Relaxed structures: I4/mcm CoSn2(101) on Pnnm PtO2(110)

3 cells of CoSn2(101) on 4 of PtO2(110), with [010] along [001]; the film is strained by +2.5% and +0.3% in the plane and −1.3% along its normal. The learned potential PET-MAD placed the film on the substrate, for up to three pairs of terminations. DFT then relaxed up to 6 Å on each side of the interface, with the rest of the substrate held and the rest of the film rigid, and the same atoms of each slab alone.

The interface (18 Co, 112 O, 56 Pt and 36 Sn atoms), relaxed in r2SCAN+rVV10:
222
Lattice="-6.3087 0 0 -3.1543 -12.7651 0 0 0 48" pbc="T T F"
O -6.312 -9.596 7.194
O -3.157 -9.596 7.194
O -6.312 -3.214 7.194
O -3.157 -3.214 7.194
O -7.887 -7.528 8.115
O -4.733 -7.528 8.115
O -4.733 -1.145 8.115
O -1.579 -1.145 8.115
Pt -6.312 -12.699 8.39
Pt -3.157 -12.699 8.39
O -7.889 -11.478 8.4
O -4.735 -11.478 8.4
Pt -7.889 -9.498 8.392
Pt -4.735 -9.498 8.392
Pt -6.312 -6.317 8.39
Pt -3.157 -6.317 8.39
O -4.735 -5.095 8.4
O -1.58 -5.095 8.4
Pt -4.735 -3.115 8.392
Pt -1.581 -3.115 8.392
O -6.311 -9.336 9.648
O -3.157 -9.336 9.648
O -6.311 -2.954 9.648
O -3.157 -2.954 9.648
O -6.309 -6.728 10.386
O -3.154 -6.728 10.386
O -6.309 -0.345 10.386
O -3.154 -0.345 10.386
O -7.886 -10.857 11.281
O -4.732 -10.857 11.281
O -4.732 -4.475 11.281
O -1.578 -4.475 11.281
Pt -6.31 -9.639 11.602
Pt -3.155 -9.639 11.602
Pt -7.886 -6.444 11.603
Pt -4.732 -6.444 11.603
Pt -6.31 -3.257 11.602
Pt -3.155 -3.257 11.602
Pt -4.732 -0.062 11.603
Pt -1.578 -0.062 11.603
O -7.887 -8.425 11.91
O -4.733 -8.425 11.91
O -4.733 -2.042 11.91
O -1.579 -2.042 11.91
O -6.309 -12.523 12.815
O -3.154 -12.523 12.815
O -6.309 -6.14 12.815
O -3.154 -6.14 12.815
O -6.309 -9.965 13.584
O -3.154 -9.965 13.584
O -6.309 -3.583 13.584
O -3.154 -3.583 13.584
O -7.886 -7.662 14.476
O -4.731 -7.662 14.476
O -4.732 -1.279 14.476
O -1.577 -1.279 14.476
Pt -7.886 -9.64 14.795
Pt -4.731 -9.64 14.795
Pt -6.309 -6.449 14.795
Pt -3.154 -6.449 14.795
Pt -4.731 -3.258 14.795
Pt -1.577 -3.258 14.795
Pt -6.309 -0.066 14.795
Pt -3.154 -0.066 14.795
O -7.886 -11.619 15.114
O -4.731 -11.619 15.114
O -4.731 -5.236 15.114
O -1.577 -5.236 15.114
O -6.309 -9.315 16.006
O -3.154 -9.315 16.006
O -6.309 -2.932 16.006
O -3.154 -2.932 16.006
O -6.309 -6.758 16.775
O -3.154 -6.758 16.775
O -6.309 -0.375 16.775
O -3.154 -0.375 16.775
O -7.886 -10.836 17.667
O -4.731 -10.836 17.667
O -4.731 -4.454 17.667
O -1.577 -4.454 17.667
Pt -6.309 -9.624 17.986
Pt -3.154 -9.624 17.986
Pt -7.886 -6.432 17.986
Pt -4.731 -6.432 17.986
Pt -6.309 -3.241 17.986
Pt -3.154 -3.241 17.986
Pt -4.731 -0.05 17.986
Pt -1.577 -0.05 17.986
O -7.886 -8.411 18.305
O -4.731 -8.411 18.305
O -4.731 -2.028 18.305
O -1.577 -2.028 18.305
O -6.309 -12.49 19.197
O -3.154 -12.49 19.197
O -6.309 -6.107 19.197
O -3.154 -6.107 19.197
O -6.309 -9.932 19.966
O -3.154 -9.932 19.966
O -6.309 -3.55 19.966
O -3.154 -3.55 19.966
O -7.886 -7.628 20.858
O -4.731 -7.628 20.858
O -4.732 -1.246 20.858
O -1.577 -1.246 20.858
Pt -7.886 -9.607 21.177
Pt -4.731 -9.607 21.177
Pt -6.309 -6.416 21.177
Pt -3.154 -6.416 21.177
Pt -4.731 -3.224 21.177
Pt -1.577 -3.224 21.177
Pt -6.309 -0.033 21.177
Pt -3.154 -0.033 21.177
O -7.886 -11.586 21.496
O -4.731 -11.586 21.496
O -4.731 -5.203 21.496
O -1.577 -5.203 21.496
O -6.309 -9.282 22.388
O -3.154 -9.282 22.388
O -6.309 -2.899 22.388
O -3.154 -2.899 22.388
O -6.309 -6.724 23.158
O -3.154 -6.724 23.158
O -6.309 -0.342 23.158
O -3.154 -0.342 23.158
O -4.721 -4.423 24.044
O -1.567 -4.424 24.043
O -7.894 -10.825 24.062
O -4.737 -10.825 24.06
Pt -7.885 -6.404 24.343
Pt -4.727 -6.402 24.343
Pt -6.314 -9.61 24.356
Pt -3.163 -9.611 24.36
Pt -6.298 -3.214 24.367
Pt -3.142 -3.214 24.368
Pt -4.737 -0.033 24.379
Pt -1.577 -0.033 24.381
O -7.893 -8.392 24.654
O -4.738 -8.391 24.653
O -4.722 -2.007 24.71
O -1.567 -2.007 24.707
O -6.301 -6.117 25.524
O -3.146 -6.106 25.535
O -6.322 -12.553 25.593
O -3.163 -12.583 25.606
O -6.306 -9.962 26.332
O -3.162 -9.971 26.332
O -6.285 -3.548 26.341
O -3.129 -3.521 26.353
O -7.785 -7.669 27.185
O -4.633 -7.683 27.209
O -4.831 -1.305 27.406
O -1.63 -1.317 27.395
Pt -7.875 -9.608 27.509
Pt -4.735 -9.633 27.549
Pt -6.194 -6.489 27.598
Pt -3.036 -6.517 27.634
Pt -4.707 -3.297 27.555
Pt -1.554 -3.33 27.577
Pt -3.243 -0.149 27.778
O -4.612 -5.266 27.931
Pt -0.101 -0.118 27.876
O -1.481 -5.286 27.971
O -7.959 -11.603 28.162
O -4.838 -11.603 28.15
O -6.341 -9.388 28.799
O -3.155 -9.4 28.799
O -6.262 -3.32 28.807
O -3.153 -3.282 28.937
Sn -5.762 -6.368 30.148
Sn -2.763 -1.464 30.053
Sn -8.707 -10.787 30.186
Sn -2.678 -7.016 30.291
Co -6.833 -8.884 30.568
Co -3.852 -4.422 30.564
Co -0.51 -0.206 30.559
Sn -5.608 -11.208 30.655
Sn -5.929 -2.628 30.725
Sn -1.671 -4.42 31.896
Sn -4.677 -8.612 31.973
Sn -4.727 -0.125 32.143
Co -3.723 -2.51 32.317
Co -6.981 -6.906 32.365
Co -3.695 -11.122 32.506
Sn -4.849 -5.133 32.747
Sn -7.958 -9.358 32.8
Sn -1.591 -0.879 32.84
Sn -5.833 -11.011 34.085
Sn -2.7 -6.747 34.063
Sn -5.808 -2.553 34.106
Co -3.746 -9.274 34.407
Co -6.899 -5.048 34.376
Co -3.711 -0.849 34.457
Sn -5.83 -7.578 34.703
Sn -2.656 -3.353 34.689
Sn -8.97 -11.83 34.798
Sn -7.954 -9.206 36.12
Sn -4.8 -4.95 36.12
Sn -1.646 -0.696 36.12
Co -6.897 -11.773 36.421
Co -3.743 -7.518 36.421
Co -6.897 -3.263 36.421
Sn -4.783 -10.039 36.823
Sn -1.629 -5.784 36.823
Sn -4.783 -1.529 36.823
Sn -8.964 -11.665 38.084
Sn -5.81 -7.41 38.084
Sn -2.656 -3.155 38.084
Co -6.9 -9.97 38.396
Co -3.746 -5.715 38.396
Co -0.591 -1.46 38.396
Sn -5.912 -12.442 38.866
Sn -2.758 -8.187 38.866
Sn -5.912 -3.932 38.866
Co -3.69 -12.354 40.255
Sn -4.993 -9.926 40.329
Co -6.844 -8.099 40.255
Sn -1.838 -5.671 40.329
Co -3.69 -3.844 40.255
Sn -4.993 -1.416 40.329
Sn -8.243 -10.383 40.82
Sn -5.088 -6.128 40.82
Sn -1.934 -1.873 40.82

The strained slab of I4/mcm CoSn2(101) alone (18 Co and 36 Sn atoms), relaxed in r2SCAN+rVV10:
54
Lattice="-6.3087 0 0 -3.1543 -12.7651 0 0 0 24" pbc="T T F"
Sn -8.725 -10.708 6.601
Sn -5.57 -6.453 6.601
Sn -2.416 -2.198 6.601
Sn -5.64 -11.203 7.089
Co -6.921 -8.759 7.128
Sn -2.486 -6.948 7.09
Co -3.767 -4.504 7.128
Sn -5.64 -2.693 7.089
Co -0.613 -0.249 7.128
Sn -4.724 -8.662 8.518
Sn -1.57 -4.407 8.518
Sn -4.724 -0.152 8.518
Co -3.727 -11.12 9.023
Co -6.881 -6.864 9.023
Co -3.727 -2.61 9.023
Sn -7.958 -9.411 9.315
Sn -4.803 -5.156 9.315
Sn -1.649 -0.901 9.315
Sn -5.832 -11.031 10.621
Sn -2.677 -6.776 10.621
Sn -5.832 -2.521 10.621
Co -3.724 -9.306 10.975
Co -6.878 -5.051 10.976
Co -3.724 -0.796 10.975
Sn -8.955 -11.859 11.29
Sn -5.8 -7.604 11.29
Sn -2.646 -3.349 11.29
Sn -7.946 -9.209 12.676
Sn -4.791 -4.954 12.676
Sn -1.637 -0.699 12.676
Co -6.888 -11.776 12.977
Co -3.734 -7.521 12.977
Co -6.888 -3.266 12.977
Sn -4.774 -10.042 13.378
Sn -1.62 -5.787 13.378
Sn -4.774 -1.532 13.378
Sn -8.956 -11.668 14.64
Sn -5.801 -7.413 14.64
Sn -2.647 -3.158 14.64
Co -6.891 -9.974 14.952
Co -3.737 -5.719 14.952
Co -0.583 -1.464 14.952
Sn -5.904 -12.446 15.422
Sn -2.749 -8.191 15.422
Sn -5.904 -3.936 15.422
Co -3.681 -12.358 16.811
Co -6.835 -8.103 16.811
Co -3.681 -3.848 16.811
Sn -4.984 -9.929 16.885
Sn -1.83 -5.674 16.885
Sn -4.984 -1.419 16.885
Sn -8.234 -10.386 17.375
Sn -5.079 -6.131 17.375
Sn -1.925 -1.876 17.375
